Relaxed structures from a DFT study of these cases:
- tricarbonyl(trimethylenemethane)ruthenium adsorbed on a full inhibitor layer of benzenethiol (bound by PhSH + NH2* → C6H5S* + NH3; 3.4 per nm²) on amorphous Si3N4 with 4.3 NH2 and 4.3 NH per nm²
- the reaction Ru(tmm)(CO)3 → Ru(tmm)(CO)2* + CO (Ru(tmm)(CO)3 = tricarbonyl(trimethylenemethane)ruthenium) at a full inhibitor layer of benzenethiol (bound by PhSH + NH2* → C6H5S* + NH3; 3.4 per nm²) on amorphous Si3N4 with 4.3 NH2 and 4.3 NH per nm²
- the reaction [C6H5S]* + Ru(tmm)(CO)3 → [C6H5S]Ru(tmm)(CO)2* + CO (Ru(tmm)(CO)3 = tricarbonyl(trimethylenemethane)ruthenium) at a full inhibitor layer of benzenethiol (bound by PhSH + NH2* → C6H5S* + NH3; 3.4 per nm²) on amorphous Si3N4 with 4.3 NH2 and 4.3 NH per nm²
- the reaction N-H* + Ru(tmm)(CO)3 → N-Ru(CO)3(tmm·H)* (Ru(tmm)(CO)3 = tricarbonyl(trimethylenemethane)ruthenium) at a full inhibitor layer of benzenethiol (bound by PhSH + NH2* → C6H5S* + NH3; 3.4 per nm²) on amorphous Si3N4 with 4.3 NH2 and 4.3 NH per nm²
- tricarbonyl(trimethylenemethane)ruthenium adsorbed on a full inhibitor layer of benzenethiol (bound by PhSH + NH2* → C6H5S* + NH3; 3.4 per nm²), less one molecule per cell, on amorphous Si3N4 with 4.3 NH2 and 4.3 NH per nm²
- the reaction N-H* + Ru(tmm)(CO)3 → N-Ru(CO)3(tmm·H)* (Ru(tmm)(CO)3 = tricarbonyl(trimethylenemethane)ruthenium) at a full inhibitor layer of benzenethiol (bound by PhSH + NH2* → C6H5S* + NH3; 3.4 per nm²), less one molecule per cell, on amorphous Si3N4 with 4.3 NH2 and 4.3 NH per nm²
- the reaction Ru(tmm)(CO)3 → Ru(tmm)(CO)2* + CO (Ru(tmm)(CO)3 = tricarbonyl(trimethylenemethane)ruthenium) at a full inhibitor layer of benzenethiol (bound by PhSH + NH2* → C6H5S* + NH3; 3.4 per nm²), less one molecule per cell, on amorphous Si3N4 with 4.3 NH2 and 4.3 NH per nm²
- the reaction [C6H5S]* + Ru(tmm)(CO)3 → [C6H5S]Ru(tmm)(CO)2* + CO (Ru(tmm)(CO)3 = tricarbonyl(trimethylenemethane)ruthenium) at a full inhibitor layer of benzenethiol (bound by PhSH + NH2* → C6H5S* + NH3; 3.4 per nm²), less one molecule per cell, on amorphous Si3N4 with 4.3 NH2 and 4.3 NH per nm²

They can include metastable forms and reference structures, such as a clean host or a free molecule. Learned potentials proposed many of the starting structures, and made any amorphous part.

A slab (C30H46N42O2RuS4Si31), relaxed in r2SCAN+rVV10 with the first 39 atoms held:
156
Lattice="10.7284 0 0 0.5929 10.8538 0 0 0 30" pbc="T T F"
H 2.188 4.547 6
H 5.754 2.33 6.18
H 10.494 4.261 6.169
H 3.997 7.335 6.398
H 6.981 8.052 6.417
H 3.483 2.948 6.589
H 6.258 10.457 6.727
H 5.228 4.859 6.786
Si 1.007 4.577 6.898
H 1.956 8.568 7.009
H 10.335 1.802 7.178
N 3.734 6.919 7.282
Si 5.192 1.868 7.478
N 3.711 2.662 7.536
N 8.811 6.255 7.483
H 2.967 10.382 7.474
N 5.474 0.144 7.553
H 8.732 0.884 7.606
H 11.187 8.916 7.608
N 0.959 6.191 7.706
Si 7.428 7.49 7.714
N 8.138 0.096 7.828
Si 4.791 5.75 7.882
Si 2.231 7.385 7.867
N 10.335 8.554 8.019
N 1.193 3.546 8.275
Si 10.277 6.88 8.401
N 3.258 10.443 8.433
Si 10.619 2.415 8.501
N 6.178 6.616 8.522
Si 6.697 0.455 8.707
N 6.376 2.136 8.839
Si 2.889 3.427 8.774
Si 9.291 9.658 8.783
Si 8.696 4.95 8.914
N 7.897 8.588 8.904
N 9.094 3.269 8.985
N 3.942 4.813 9.137
N 2.371 7.853 9.543
Si 2.242 0.797 9.614
N 0.522 1.129 9.564
Si 3.484 9.261 9.631
Si 7.491 3.032 9.833
N 9.795 5.966 9.777
N 7.277 4.744 9.896
N 3.055 2.274 10.01
N 4.991 8.661 10.023
Si 6.652 8.922 10.048
Si 6.431 6.207 10.215
N 9.663 10.466 10.339
N 7.127 10.529 10.353
Si 3.935 5.099 10.821
N 3.37 10.551 10.805
Si 10.519 0.276 10.934
Si 1.978 7.072 11.101
N 7.052 7.595 11.114
N 5.009 6.302 11.211
N 2.321 5.35 11.306
N 7.767 2.448 11.442
Si 10.048 5.765 11.432
Si 8.438 10.293 11.536
Si 3.656 2.466 11.627
N 4.661 3.808 11.641
Si 4.715 7.953 11.627
N 11.11 7.085 11.701
N 10.548 4.126 11.755
N 0.922 9.725 11.756
N 4.744 1.247 12.124
N 3.049 8.003 12.123
Si 4.356 10.717 12.227
N 10.493 1.41 12.266
Si 9.427 2.808 12.256
Si 1.441 4.261 12.383
Si 6.446 1.721 12.51
N 8.778 6.022 12.543
Si 10.644 8.539 12.494
N 8.955 8.827 12.462
N 2.245 2.735 12.625
H 4.923 4.135 12.568
Si 7.909 7.457 12.584
N 5.261 9.306 12.599
N 7.398 0.367 12.895
Si 2.171 9.346 12.87
H 8.521 5.214 13.114
N 2.344 0 13.311
Si 1.279 1.417 13.267
H 5.377 9.148 13.597
N 8.995 3.395 13.794
H 7.963 10.725 13.774
N 1.017 8.514 13.918
H 1.271 7.529 14.073
S 6.463 7.231 14.206
S 6.022 2.895 14.291
H 9.804 3.741 14.304
S 1.038 5.27 14.279
H 8.422 2.842 14.414
H 3.996 5.105 14.453
H 5.503 0.026 14.926
H 9.554 9.89 15.149
S 0.431 1.863 15.171
H 8.568 5.327 15.266
C 3.556 4.909 15.424
H 3.431 1.731 15.601
C 6.467 1.818 15.635
C 2.175 4.9 15.578
H 9.677 7.473 15.607
C 6.089 0.48 15.714
C 7.01 6.706 15.812
O 4.123 9.806 15.878
C 2.97 9.694 15.979
C 7.995 5.764 16.073
C 10.084 10.063 16.08
Ru 1.287 8.851 16.175
H 9.557 0.233 16.405
H 5.438 4.676 16.409
C 2.891 1.645 16.537
C 4.364 4.688 16.531
C 10.188 7.7 16.533
C 1.504 1.681 16.557
H 5.442 7.913 16.649
C 7.135 2.401 16.711
H 7.405 3.442 16.655
C 1.615 4.706 16.842
C 7.01 10.592 16.839
H 0.537 4.688 16.943
C 6.254 7.232 16.863
H 6.73 9.55 16.881
C 10.136 9.024 17.043
C 2.462 7.722 17.068
H 10.334 6.875 17.214
C 8.257 5.402 17.391
H 9.046 4.684 17.592
C 3.582 1.487 17.731
H 4.662 1.462 17.715
C 0.824 1.629 17.779
H 10.47 1.702 17.79
C 3.81 4.51 17.789
C 7.07 0.323 17.917
C 7.417 1.664 17.855
C 2.432 4.533 17.945
O 3.197 7.326 17.869
C 11.095 9.257 18.098
C 6.511 6.847 18.17
C 7.525 5.936 18.441
H 11.237 10.266 18.459
H 4.455 4.361 18.646
H 7.916 2.148 18.688
H 0.521 8.473 18.832
H 7.904 10.58 18.789
C 2.911 1.373 18.94
H 1.989 4.395 18.923
C 1.525 1.467 18.962
H 5.898 7.252 18.966
H 7.738 5.64 19.461
H 3.468 1.242 19.86
H 0.985 1.406 19.901

A slab (C31H46N42O3RuS4Si31), relaxed in r2SCAN+rVV10 with the first 39 atoms held:
158
Lattice="10.7284 0 0 0.5929 10.8538 0 0 0 30" pbc="T T F"
H 2.188 4.547 6
H 5.754 2.33 6.18
H 10.494 4.261 6.169
H 3.997 7.335 6.398
H 6.981 8.052 6.417
H 3.483 2.948 6.589
H 6.258 10.457 6.727
H 5.228 4.859 6.786
Si 1.007 4.577 6.898
H 1.956 8.568 7.009
H 10.335 1.802 7.178
N 3.734 6.919 7.282
Si 5.192 1.868 7.478
N 3.711 2.662 7.536
N 8.811 6.255 7.483
H 2.967 10.382 7.474
N 5.474 0.144 7.553
H 8.732 0.884 7.606
H 11.187 8.916 7.608
N 0.959 6.191 7.706
Si 7.428 7.49 7.714
N 8.138 0.096 7.828
Si 4.791 5.75 7.882
Si 2.231 7.385 7.867
N 10.335 8.554 8.019
N 1.193 3.546 8.275
Si 10.277 6.88 8.401
N 3.258 10.443 8.433
Si 10.619 2.415 8.501
N 6.178 6.616 8.522
Si 6.697 0.455 8.707
N 6.376 2.136 8.839
Si 2.889 3.427 8.774
Si 9.291 9.658 8.783
Si 8.696 4.95 8.914
N 7.897 8.588 8.904
N 9.094 3.269 8.985
N 3.942 4.813 9.137
N 2.371 7.853 9.543
N 0.547 1.138 9.539
Si 2.264 0.799 9.61
Si 3.487 9.256 9.629
Si 7.488 3.033 9.828
N 9.782 5.98 9.784
N 7.274 4.743 9.893
N 3.061 2.278 10.02
N 4.991 8.641 10.025
Si 6.649 8.92 10.053
Si 6.432 6.203 10.222
N 7.112 10.535 10.341
N 9.655 10.536 10.295
Si 3.932 5.086 10.829
N 3.421 10.559 10.796
Si 10.533 0.28 10.878
Si 1.977 7.064 11.107
N 7.045 7.593 11.133
N 5.015 6.285 11.227
N 2.316 5.339 11.307
N 7.759 2.454 11.441
Si 10.041 5.77 11.441
Si 8.444 10.344 11.493
Si 3.64 2.449 11.648
Si 4.706 7.936 11.629
N 0.99 9.703 11.582
N 4.633 3.796 11.667
N 10.556 4.129 11.733
N 0.39 7.071 11.729
N 3.044 7.998 12.131
N 4.746 1.248 12.169
N 10.483 1.394 12.22
Si 9.436 2.809 12.229
Si 4.385 10.693 12.223
N 8.992 8.874 12.317
Si 1.44 4.242 12.382
Si 10.667 8.597 12.403
Si 6.451 1.725 12.509
N 8.748 6.042 12.542
H 4.863 4.12 12.604
Si 7.975 7.531 12.559
N 5.283 9.271 12.601
N 2.212 2.696 12.65
Si 2.154 9.369 12.828
N 7.391 0.365 12.881
H 8.585 5.279 13.208
Si 1.242 1.354 13.255
N 2.965 10.837 13.307
H 5.49 9.149 13.588
N 9.047 3.439 13.753
N 0.874 8.828 13.837
H 8.006 10.712 13.752
S 6.167 2.936 14.285
H 9.848 3.808 14.256
S 1.198 5.277 14.298
O 4.517 5.606 14.264
H 8.448 2.944 14.394
H 4.512 0.495 14.613
H 0.928 8.155 14.583
S 7.23 7.908 14.685
H 3.377 3.224 14.968
S 0.141 1.488 15.092
C 5.284 5.696 15.124
C 3.536 8.149 15.318
C 5.093 0.669 15.506
C 8.692 8.531 15.518
C 5.951 1.761 15.589
H 9.764 6.669 15.552
H 7.865 10.503 15.657
C 1.833 4.499 15.762
C 2.901 3.612 15.859
H 2.895 10.492 15.941
O 2.772 7.642 15.972
C 9.697 7.671 15.953
C 8.647 9.836 15.98
C 8.022 5.072 16.218
O 8.909 4.353 16.415
Ru 6.562 6.213 16.42
H 4.926 9.8 16.473
C 0.931 1.115 16.623
C 5.546 10.675 16.591
C 1.886 0.125 16.811
C 6.615 2.016 16.792
H 7.282 2.859 16.866
C 1.224 4.957 16.934
H 0.345 5.575 16.86
C 10.583 8.105 16.927
C 9.543 10.259 16.951
C 3.359 3.232 17.116
H 4.171 2.524 17.19
H 8.884 0.415 17.326
H 0.626 7.442 17.292
C 10.485 9.385 17.457
H 10.339 2.511 17.578
C 0.352 1.737 17.733
C 5.583 0.089 17.798
H 4.159 6.891 17.85
C 5.154 7.316 17.814
H 5.225 8.393 17.777
C 6.4 1.206 17.898
H 7.672 8.181 18.148
C 2.851 10.617 18.099
C 1.723 4.616 18.18
C 7.527 7.11 18.24
H 11.15 9.7 18.248
H 3.569 9.82 18.249
C 2.804 3.751 18.277
H 5.118 4.723 18.293
C 6.101 5.172 18.286
C 6.215 6.594 18.431
H 6.913 4.551 18.648
H 8.374 6.547 18.614
H 6.039 10.289 18.651
H 6.902 1.434 18.831
C 0.73 1.369 19.015
H 1.239 5.001 19.072
C 1.687 0.379 19.206
H 3.187 3.449 19.244
H 0.28 1.866 19.867
H 1.978 0.08 20.206

A slab (C30H46N42O2RuS4Si31), relaxed in r2SCAN+rVV10 with the first 39 atoms held:
156
Lattice="10.7284 0 0 0.5929 10.8538 0 0 0 30" pbc="T T F"
H 2.188 4.547 6
H 5.754 2.33 6.18
H 10.494 4.261 6.169
H 3.997 7.335 6.398
H 6.981 8.052 6.417
H 3.483 2.948 6.589
H 6.258 10.457 6.727
H 5.228 4.859 6.786
Si 1.007 4.577 6.898
H 1.956 8.568 7.009
H 10.335 1.802 7.178
N 3.734 6.919 7.282
Si 5.192 1.868 7.478
N 3.711 2.662 7.536
N 8.811 6.255 7.483
H 2.967 10.382 7.474
N 5.474 0.144 7.553
H 8.732 0.884 7.606
H 11.187 8.916 7.608
N 0.959 6.191 7.706
Si 7.428 7.49 7.714
N 8.138 0.096 7.828
Si 4.791 5.75 7.882
Si 2.231 7.385 7.867
N 10.335 8.554 8.019
N 1.193 3.546 8.275
Si 10.277 6.88 8.401
N 3.258 10.443 8.433
Si 10.619 2.415 8.501
N 6.178 6.616 8.522
Si 6.697 0.455 8.707
N 6.376 2.136 8.839
Si 2.889 3.427 8.774
Si 9.291 9.658 8.783
Si 8.696 4.95 8.914
N 7.897 8.588 8.904
N 9.094 3.269 8.985
N 3.942 4.813 9.137
N 2.371 7.853 9.543
N 0.542 1.136 9.543
Si 2.259 0.796 9.61
Si 3.486 9.253 9.632
Si 7.486 3.035 9.833
N 9.779 5.987 9.783
N 7.277 4.749 9.894
N 3.053 2.277 10.019
N 4.99 8.629 9.991
Si 6.636 8.933 10.035
Si 6.426 6.207 10.223
N 7.112 10.539 10.347
N 9.655 10.525 10.294
Si 3.937 5.077 10.83
N 3.414 10.557 10.797
Si 10.528 0.276 10.881
Si 2.005 7.067 11.11
N 5.018 6.275 11.224
N 6.986 7.633 11.172
N 2.328 5.337 11.315
N 7.756 2.464 11.449
Si 10.055 5.773 11.434
Si 8.448 10.313 11.492
Si 3.631 2.445 11.646
Si 4.761 7.939 11.629
N 0.987 9.71 11.61
N 4.636 3.781 11.658
N 10.564 4.132 11.723
N 0.415 7.059 11.733
N 3.078 8.017 12.11
N 4.737 1.244 12.17
N 10.457 1.397 12.218
Si 9.435 2.827 12.224
Si 4.36 10.697 12.237
N 9.023 8.85 12.307
Si 1.444 4.245 12.383
Si 10.694 8.575 12.419
Si 6.44 1.711 12.497
N 8.747 6.037 12.518
H 4.875 4.102 12.594
Si 7.985 7.526 12.561
N 5.216 9.279 12.647
N 2.201 2.692 12.652
Si 2.172 9.36 12.833
N 7.285 0.276 12.872
H 8.581 5.267 13.179
H 6.058 9.409 13.191
Si 1.22 1.35 13.256
N 2.945 10.848 13.311
N 9.062 3.466 13.749
H 7.732 0.101 13.762
N 0.92 8.777 13.854
O 4.357 5.573 14.14
H 9.865 3.837 14.248
S 6.208 2.933 14.271
S 1.187 5.273 14.305
H 8.444 3.004 14.396
H 4.444 0.587 14.546
H 1.038 8.045 14.539
S 7.183 7.93 14.62
H 3.336 3.196 14.979
C 5.152 5.7 14.967
S 0.079 1.429 15.074
H 9.748 6.67 15.421
C 5.006 0.726 15.454
C 8.634 8.507 15.492
C 5.906 1.777 15.575
H 7.756 10.445 15.72
C 1.782 4.461 15.768
C 2.839 3.562 15.867
C 9.657 7.648 15.877
H 2.71 10.297 15.938
C 8.552 9.785 16.026
C 7.88 5.132 16.196
Ru 6.392 6.261 16.277
O 8.759 4.414 16.428
H 4.729 9.89 16.36
C 5.391 10.724 16.518
C 0.833 1.008 16.611
C 6.551 1.991 16.797
C 2.334 10.828 16.802
H 7.257 2.8 16.899
C 1.145 4.894 16.936
H 10.995 5.514 16.858
C 10.541 8.054 16.865
C 9.424 10.166 17.033
C 3.255 3.138 17.125
H 4.058 2.421 17.201
H 0.623 7.404 17.172
H 4.856 8.419 17.348
H 3.825 6.892 17.378
C 4.808 7.347 17.442
H 8.736 0.292 17.477
C 10.393 9.289 17.482
H 10.283 2.447 17.559
C 5.408 0.091 17.745
C 0.27 1.649 17.719
C 6.271 1.17 17.882
H 7.245 8.336 18.016
H 4.83 4.775 18.064
C 5.786 5.272 18.133
C 7.129 7.266 18.142
C 2.707 10.473 18.093
C 1.61 4.514 18.185
C 5.82 6.702 18.214
H 3.4 9.656 18.246
C 2.676 3.633 18.284
H 11.047 9.574 18.293
H 6.585 4.71 18.603
H 7.945 6.755 18.638
H 5.81 10.285 18.583
H 6.761 1.36 18.83
C 0.633 1.273 19.002
H 1.108 4.882 19.073
C 1.57 0.264 19.196
H 3.036 3.305 19.252
H 0.196 1.785 19.852
H 2.452 10.822 20.197

A slab (C25H43N43O3RuS3Si31), relaxed in r2SCAN+rVV10 with the first 39 atoms held:
149
Lattice="10.7284 0 0 0.5929 10.8538 0 0 0 32.5" pbc="T T F"
H 2.188 4.547 6
H 5.754 2.33 6.18
H 10.494 4.261 6.169
H 3.997 7.335 6.398
H 6.981 8.052 6.418
H 3.483 2.948 6.589
H 6.258 10.457 6.727
H 5.228 4.859 6.786
Si 1.007 4.577 6.898
H 1.956 8.568 7.009
H 10.335 1.802 7.179
N 3.734 6.919 7.282
Si 5.192 1.868 7.478
N 3.711 2.662 7.536
N 8.811 6.255 7.483
H 2.967 10.382 7.474
N 5.474 0.144 7.553
H 8.732 0.884 7.606
H 11.187 8.916 7.608
N 0.959 6.191 7.706
Si 7.428 7.49 7.714
N 8.138 0.096 7.828
Si 4.791 5.75 7.882
Si 2.231 7.385 7.867
N 10.335 8.554 8.019
N 1.193 3.546 8.275
Si 10.277 6.88 8.401
N 3.258 10.443 8.433
Si 10.619 2.415 8.501
N 6.178 6.616 8.522
Si 6.697 0.455 8.707
N 6.376 2.136 8.839
Si 2.889 3.427 8.774
Si 9.291 9.658 8.783
Si 8.696 4.95 8.914
N 7.897 8.588 8.904
N 9.094 3.269 8.985
N 3.942 4.813 9.137
N 2.371 7.853 9.543
Si 2.256 0.797 9.61
N 0.538 1.14 9.551
Si 3.476 9.26 9.634
Si 7.484 3.036 9.848
N 9.796 5.965 9.777
N 7.274 4.75 9.894
N 3.072 2.271 10.004
N 4.979 8.636 9.985
Si 6.626 8.935 10.015
Si 6.416 6.207 10.218
N 7.11 10.535 10.346
N 9.652 10.521 10.304
Si 3.933 5.079 10.828
N 3.392 10.559 10.803
Si 10.522 0.286 10.898
Si 2 7.079 11.113
N 6.971 7.636 11.136
N 5.006 6.28 11.227
N 2.326 5.346 11.318
Si 10.063 5.766 11.431
N 7.733 2.48 11.488
Si 8.44 10.306 11.497
Si 3.633 2.445 11.634
Si 4.762 7.95 11.625
N 0.961 9.716 11.643
N 4.642 3.788 11.67
N 0.401 7.077 11.702
N 10.541 4.13 11.792
N 3.074 8.026 12.131
N 4.727 1.231 12.156
N 10.451 1.396 12.237
Si 9.417 2.809 12.29
N 8.984 8.838 12.335
Si 4.33 10.696 12.256
Si 1.446 4.246 12.385
Si 10.664 8.566 12.421
Si 6.409 1.71 12.523
N 8.744 6.03 12.484
Si 7.933 7.499 12.539
N 2.21 2.699 12.602
H 4.851 4.123 12.608
N 5.22 9.282 12.662
N 7.278 0.282 12.877
Si 2.142 9.362 12.862
H 6.167 9.51 12.94
H 8.568 5.301 13.17
Si 1.228 1.386 13.254
N 2.93 10.842 13.325
H 7.619 0.021 13.791
N 9.043 3.277 13.877
N 0.886 8.738 13.88
H 8.159 3.142 14.347
S 1.111 5.17 14.324
S 5.999 2.841 14.377
H 9.73 3.787 14.42
S 6.803 7.469 14.372
H 1.011 7.928 14.477
H 3.452 6.839 14.702
H 5.875 10.794 14.736
N 0.675 1.63 14.83
H 10.42 1.798 14.974
C 2.544 5.004 15.369
C 3.494 6.025 15.419
H 9.166 8.734 15.434
C 8.087 6.882 15.467
C 5.765 0.326 15.624
H 1.104 1.125 15.588
C 6.186 1.654 15.693
H 7.207 4.944 15.697
C 9.117 7.737 15.849
C 8.015 5.598 16.005
H 3.107 10.53 15.961
H 1.865 3.165 16.215
C 2.61 3.947 16.277
O 9.932 10.74 16.316
C 4.48 5.997 16.4
H 5.2 6.804 16.454
H 6.215 9.305 16.632
C 6.534 10.337 16.715
C 10.078 7.303 16.752
C 6.738 2.131 16.886
C 8.983 5.172 16.909
H 2.344 8.415 16.888
C 2.68 0.035 16.972
H 7.04 3.167 16.954
H 10.876 7.974 17.044
H 3.233 0.964 17.052
C 10.802 10.701 17.057
C 3.611 3.92 17.238
H 8.941 4.167 17.316
C 4.542 4.951 17.311
C 10.017 6.021 17.284
H 3.656 3.1 17.947
C 2.537 8.791 17.885
C 7.086 10.811 17.898
C 6.878 1.29 17.982
H 10.777 5.677 17.977
C 3.39 9.928 18.023
H 5.31 4.942 18.075
Ru 1.493 10.737 18.342
C 0.683 1.745 18.713
H 2.491 8.062 18.686
H 7.214 10.148 18.745
H 7.305 1.681 18.899
O 0.559 2.862 18.936
C 3.491 10.471 19.339
H 3.443 0.543 19.477
C 11.143 10.086 19.783
H 3.466 9.799 20.188
O 10.515 9.678 20.647

A slab (C25H43N43O3RuS3Si31), relaxed in r2SCAN+rVV10 with the first 39 atoms held:
149
Lattice="10.7284 0 0 0.5929 10.8538 0 0 0 32.5" pbc="T T F"
H 2.188 4.547 6
H 5.754 2.33 6.18
H 10.494 4.261 6.169
H 3.997 7.335 6.398
H 6.981 8.052 6.418
H 3.483 2.948 6.589
H 6.258 10.457 6.727
H 5.228 4.859 6.786
Si 1.007 4.577 6.898
H 1.956 8.568 7.009
H 10.335 1.802 7.179
N 3.734 6.919 7.282
Si 5.192 1.868 7.478
N 3.711 2.662 7.536
N 8.811 6.255 7.483
H 2.967 10.382 7.474
N 5.474 0.144 7.553
H 8.732 0.884 7.606
H 11.187 8.916 7.608
N 0.959 6.191 7.706
Si 7.428 7.49 7.714
N 8.138 0.096 7.828
Si 4.791 5.75 7.882
Si 2.231 7.385 7.867
N 10.335 8.554 8.019
N 1.193 3.546 8.275
Si 10.277 6.88 8.401
N 3.258 10.443 8.433
Si 10.619 2.415 8.501
N 6.178 6.616 8.522
Si 6.697 0.455 8.707
N 6.376 2.136 8.839
Si 2.889 3.427 8.774
Si 9.291 9.658 8.783
Si 8.696 4.95 8.914
N 7.897 8.588 8.904
N 9.094 3.269 8.985
N 3.942 4.813 9.137
N 2.371 7.853 9.543
N 0.544 1.137 9.543
Si 2.261 0.799 9.61
Si 3.481 9.261 9.633
Si 7.49 3.033 9.844
N 9.797 5.96 9.779
N 7.273 4.742 9.892
N 3.072 2.272 10.007
N 4.982 8.647 10.031
Si 6.642 8.921 10.039
Si 6.425 6.202 10.217
N 7.105 10.533 10.341
N 9.644 10.538 10.305
Si 3.93 5.087 10.828
N 3.412 10.562 10.801
Si 10.522 0.289 10.887
Si 1.972 7.067 11.104
N 7.037 7.593 11.097
N 5.01 6.286 11.232
N 2.314 5.341 11.307
Si 10.045 5.765 11.438
N 7.752 2.478 11.484
Si 8.43 10.343 11.504
Si 3.637 2.45 11.636
Si 4.705 7.939 11.632
N 0.961 9.712 11.618
N 4.636 3.796 11.662
N 11.107 7.083 11.698
N 10.534 4.131 11.8
N 3.037 7.994 12.143
N 4.735 1.25 12.18
N 10.475 1.394 12.227
Si 4.367 10.696 12.243
Si 9.429 2.795 12.3
N 8.967 8.867 12.34
Si 1.442 4.242 12.381
Si 10.645 8.582 12.407
Si 6.431 1.738 12.529
N 8.744 6.041 12.511
Si 7.93 7.516 12.532
N 2.213 2.698 12.612
H 4.869 4.105 12.603
N 5.275 9.274 12.618
Si 2.135 9.36 12.838
N 7.374 0.372 12.899
Si 1.242 1.368 13.247
H 8.579 5.328 13.214
N 2.946 10.819 13.309
H 5.412 9.162 13.62
H 7.829 10.646 13.716
N 9.097 3.247 13.904
N 0.873 8.757 13.867
S 1.112 5.162 14.321
S 6.059 2.872 14.381
H 8.239 3.067 14.406
H 9.744 3.855 14.393
S 6.847 7.511 14.407
H 1.004 7.939 14.452
H 3.358 6.913 14.792
N 0.753 1.549 14.866
H 3.657 1.401 15.013
H 10.542 1.886 15.03
C 5.764 1.438 15.399
C 2.543 5.008 15.37
H 9.38 8.582 15.366
H 0.975 0.775 15.471
C 4.479 0.918 15.523
C 3.444 6.07 15.47
C 8.096 6.861 15.502
H 7.028 5.029 15.826
C 9.23 7.609 15.819
H 7.829 1.234 15.966
C 6.827 0.832 16.076
H 1.965 3.088 16.117
C 7.908 5.606 16.079
C 2.665 3.908 16.219
H 3.856 10.214 16.344
C 4.855 10.634 16.292
C 4.442 6.036 16.437
H 5.133 6.866 16.517
C 10.181 7.083 16.684
H 1.333 9.932 16.791
H 10.282 10.35 16.781
H 11.076 7.653 16.904
C 7.19 10.564 16.862
C 8.855 5.1 16.963
C 5.909 10.031 16.968
C 3.679 3.878 17.169
C 4.561 4.945 17.29
C 9.998 5.831 17.262
C 11.233 10.418 17.296
H 8.702 4.12 17.404
H 8.012 10.087 17.38
H 5.742 9.145 17.571
H 3.773 3.016 17.821
H 10.752 5.426 17.927
H 5.341 4.93 18.042
C 0.171 0.698 18.133
H 2.269 0.199 18.396
H 8.788 1.126 18.418
C 1.398 0.643 18.862
C 9.77 1.166 18.874
O 2.211 7.529 19.341
C 1.538 8.45 19.434
O 8.482 8.523 19.54
C 9.49 9.066 19.531
Ru 11.156 10.005 19.485
H 1.595 1.405 19.607
H 9.919 1.94 19.617
C 11.274 10.325 21.37
O 0.629 10.556 22.487
